Relaxed surfaces of Ba3Ga4O9 (P-1)

Miller indices refer to the conventional cell with roughly a = 7.1 Å, b = 8.3 Å, c = 10.0 Å, alpha = 85.4°, beta = 74.0°, gamma = 73.8°. A slab's termination, or an adsorbate's site, needn't be the most stable one. Unless it was free, the lattice is the bulk crystal's, which may come from another functional.

A (100) slab (12 Ba, 16 Ga and 36 O atoms), relaxed in r2SCAN with the first 22 atoms held:
64
Lattice="8.2916 0 0 0.8177 9.9254 0 0 0 28.3731" pbc="T T F"
Ga 5.201 3.885 12.021
O 8.369 9.21 12.201
O 4.219 2.344 12.333
Ba 8.307 6.564 12.257
O 1.304 2.421 12.468
Ga 4.145 6.952 12.499
O 6.87 3.622 12.746
O 4.242 5.17 12.932
Ba 5.93 9.821 13.021
Ba 2.067 9.749 13.842
O 4.083 8.028 13.96
O 0.676 5.474 14.413
Ba 2.691 3.753 14.532
Ba 7.12 3.68 15.352
O 8.808 8.331 15.441
O 6.18 9.88 15.627
O 2.637 1.155 15.905
Ga 0.614 6.55 15.875
O 8.014 1.232 16.04
Ba 4.743 6.937 16.116
O 4.681 4.291 16.172
Ga 7.849 9.617 16.352
O 7.006 3.471 8.007
Ba 0.667 1.971 8.343
Ba 5.189 1.904 8.993
O 7.031 6.549 9.119
O 4.139 7.813 9.183
Ga 6.971 4.76 9.296
O 1.525 9.436 9.439
O 2.733 2.617 9.658
Ba 2.913 5.325 9.687
O 6.692 9.448 9.694
Ga 5.885 7.777 9.811
O 5.33 4.293 10.22
Ga 2.97 8.7 10.301
O 7.436 1.723 10.419
O 8.526 4.433 10.395
Ga 8.332 9.762 10.497
Ga 2.699 1.898 11.35
O 2.829 0.06 11.447
O 2.59 7.207 11.444
Ga 8.123 3.019 11.549
O 5.734 7.426 11.66
O 7.317 6.076 16.713
Ga 4.109 0.558 16.824
O 1.112 3.516 16.926
O 2.169 6.295 16.929
Ga 1.242 1.679 17.023
Ga 4.718 3.739 17.876
O 4.796 1.853 17.954
O 4.524 9.069 17.978
Ga 1.789 4.802 18.072
O 7.721 9.209 18.153
Ga 7.165 5.725 18.562
O 1.208 0.959 18.715
O 6.359 4.054 18.679
Ba 1.846 8.177 18.686
O 3.233 4.066 18.934
Ga 6.079 8.742 19.077
O 0.619 5.689 19.19
O 6.019 6.953 19.255
Ba 7.043 1.672 19.38
Ba 3.274 1.605 20.031
O 5.227 0.105 20.366

A (001) slab (12 Ba, 16 Ga and 36 O atoms), relaxed in r2SCAN:
64
Lattice="7.0357 0 0 2.3222 7.9597 0 0 0 33.2707" pbc="T T F"
O 4.954 6.354 8.073
Ga 4.899 1.428 8.25
O 6.26 2.575 8.153
O 7.81 7.705 8.249
Ba 3.137 4.641 8.56
Ba 1.15 0.404 8.848
O 3.306 1.973 8.765
Ga 6.541 6.496 8.9
O 7.612 5.023 9.307
Ga 6.6 3.555 9.699
O 5.021 4.11 10.525
O 3.138 6.365 10.586
O 7.544 2.292 10.676
O 6.084 7.101 10.684
Ga 4.766 5.866 11.213
Ba 3.82 1.81 11.575
Ba 8.213 6.261 12.124
Ga 7.414 2.156 12.503
O 5.994 1.015 12.978
O 4.804 5.757 13.045
O 1.969 1.607 13.196
O 7.192 3.888 13.188
Ga 5.665 4.475 14.042
O 4.566 3.055 14.455
Ga 5.488 1.474 14.739
O 1.837 6.135 14.727
Ba 4.053 7.534 14.847
Ba 2.067 3.531 15.128
O 4.367 0.27 15.559
O 6.037 5.373 15.62
O 7.072 1.687 15.654
Ga 7.481 6.55 15.795
Ga 7.38 1.507 17.476
O 7.789 6.371 17.616
O 1.789 2.685 17.651
O 3.458 7.788 17.712
Ba 5.758 4.527 18.142
Ba 3.772 0.524 18.424
O 5.988 1.922 18.544
Ga 2.337 6.584 18.532
O 3.259 5.003 18.815
Ga 2.16 3.583 19.229
O 7.669 4.17 20.083
O 5.856 6.451 20.075
O 3.021 2.301 20.226
O 8.867 7.043 20.292
Ga 7.446 5.902 20.768
Ba 6.648 1.797 21.147
Ba 4.005 6.248 21.696
Ga 3.059 2.192 22.058
O 1.741 0.957 22.587
O 7.317 5.766 22.595
O 4.688 1.693 22.685
O 2.804 3.948 22.745
Ga 8.261 4.503 23.572
O 7.249 3.034 23.964
Ga 1.284 1.561 24.371
Ba 6.675 7.654 24.423
O 4.519 6.084 24.505
Ba 4.688 3.416 24.71
O 7.051 0.353 25.022
Ga 2.926 6.629 25.021
O 8.601 5.483 25.118
O 2.871 1.703 25.198

A (101) slab (12 Ba, 16 Ga and 36 O atoms), relaxed in r2SCAN:
64
Lattice="8.2916 0 0 -1.1528 10.4229 0 0 0 28.2479" pbc="T T F"
O 3.966 5.418 7.916
O 1.289 6.214 9.013
Ga 2.663 5.065 9.146
Ga 5.268 5.096 9.086
O 6.575 6.293 9.319
Ba -0.043 2.505 9.539
O 2.468 3.238 9.465
Ba 1.582 9.133 9.515
O 5.647 3.377 9.578
O 4.346 0.603 9.758
Ga 4.072 2.369 10.034
Ba 5.802 8.692 10.012
Ga -0.095 6.034 10.185
O 0.508 0.15 10.307
O 3.833 5.462 10.696
O 3.477 8.447 11.045
O -0.048 4.484 11.134
O -0.104 7.644 11.094
O 4.057 2.554 11.887
Ga 3.532 6.871 11.895
Ga 0.543 0.025 12.147
Ba 5.906 4.331 12.266
Ba 4.676 0.219 12.555
O 6.085 9.532 12.567
Ba 2.007 3.799 12.653
Ga 0.657 7.765 12.761
O 0.937 9.627 12.841
O 0.384 1.706 12.877
O 2.068 6.599 13.021
O 4.966 6.702 13.081
Ga 5.997 8.107 13.737
O -0.615 7.444 14.046
O 6.191 2.706 14.202
Ga 7.871 2.043 14.511
O 0.61 3.447 15.167
O 3.509 3.551 15.227
O 4.639 0.522 15.407
O 5.192 8.443 15.371
Ga 4.919 2.385 15.487
Ba 3.57 6.351 15.595
O 7.783 0.618 15.681
Ba 0.9 9.93 15.693
Ba -0.33 5.818 15.982
Ga 5.033 10.124 16.101
Ga 2.044 3.279 16.353
O 1.52 7.596 16.361
O 5.624 5.666 17.114
O 2.099 1.703 17.203
O 5.68 2.506 17.154
O 1.743 4.688 17.552
O 5.069 10 17.941
Ga 5.672 4.115 18.063
Ba 8.066 1.458 18.236
Ga 1.504 7.781 18.214
O 1.23 9.547 18.49
Ba 3.994 1.017 18.733
O -0.071 6.772 18.67
Ba 5.619 7.644 18.709
O 3.108 6.912 18.783
O 7.293 3.857 18.929
Ga 2.913 5.085 19.102
O 4.288 3.935 19.235
Ga 0.308 5.054 19.162
O 1.611 4.731 20.332

A (010) slab (12 Ba, 16 Ga and 36 O atoms), relaxed in r2SCAN with the first 29 atoms held:
64
Lattice="7.0357 0 0 -2.7515 9.5714 0 0 0 31.2076" pbc="T T F"
O 3.267 1 12.292
O 1.987 3.564 12.654
Ga 1.963 5.397 12.772
O 6.125 1.857 13.033
Ba 5.487 4.423 13.168
O 0.354 6.045 13.309
O 2.272 8.556 13.254
Ga 4.722 0.803 13.448
Ga 3.865 7.654 13.469
O 3.345 5.909 13.948
Ba 1.302 1.765 14.46
O -2.046 8.466 14.676
O 3.939 1.024 15.132
Ba 0.591 7.725 15.348
O 5.583 3.58 15.86
Ga 5.063 1.835 16.339
Ga 4.207 8.687 16.36
O 1.538 3.445 16.5
O 6.656 0.934 16.554
Ba 3.442 5.067 16.64
O 2.804 7.633 16.775
Ga -0.071 4.093 17.036
O -0.094 5.926 17.154
O -1.374 8.49 17.516
O 4.139 2.094 17.918
Ba 1.643 1.457 18.383
Ga -0.997 6.917 18.421
O -0.297 3.395 18.767
O 4.512 6.054 19
O 3.7 3.928 7.868
O 4.782 1.195 8.279
Ba 1.571 5.413 8.418
O 0.764 7.792 8.667
Ga 3.547 2.401 8.782
Ga 1.93 9.061 8.75
Ga 4.924 4.703 9.072
O 4.289 6.382 9.076
O -0.411 4.233 9.228
O 2.097 1.99 9.806
O 3.129 8.893 10.091
Ba -0.404 1.848 10.352
O 4.33 3.347 10.516
Ga 3.655 7.186 10.557
O 2.206 6.14 11.078
Ga 2.895 2.562 11.413
Ba 0.249 7.975 11.386
O 4.84 7.333 11.943
Ga 5.225 2.525 19.35
Ba 2.621 8.01 19.393
O 0.153 7.261 19.793
O 5.647 0.957 20.221
O 4.422 3.525 20.678
Ga 4.355 5.374 20.758
Ba 0.691 4.501 20.99
O 1.37 1.939 21.141
O -2.268 8.571 21.187
O 2.724 5.97 21.309
Ga -0.656 7.673 21.439
Ga 0.013 0.792 21.531
O -1.32 5.966 21.897
Ba 3.75 1.431 22.276
O 0.677 8.452 22.398
O 6.077 0.665 23.066
Ba 3.022 7.746 23.127
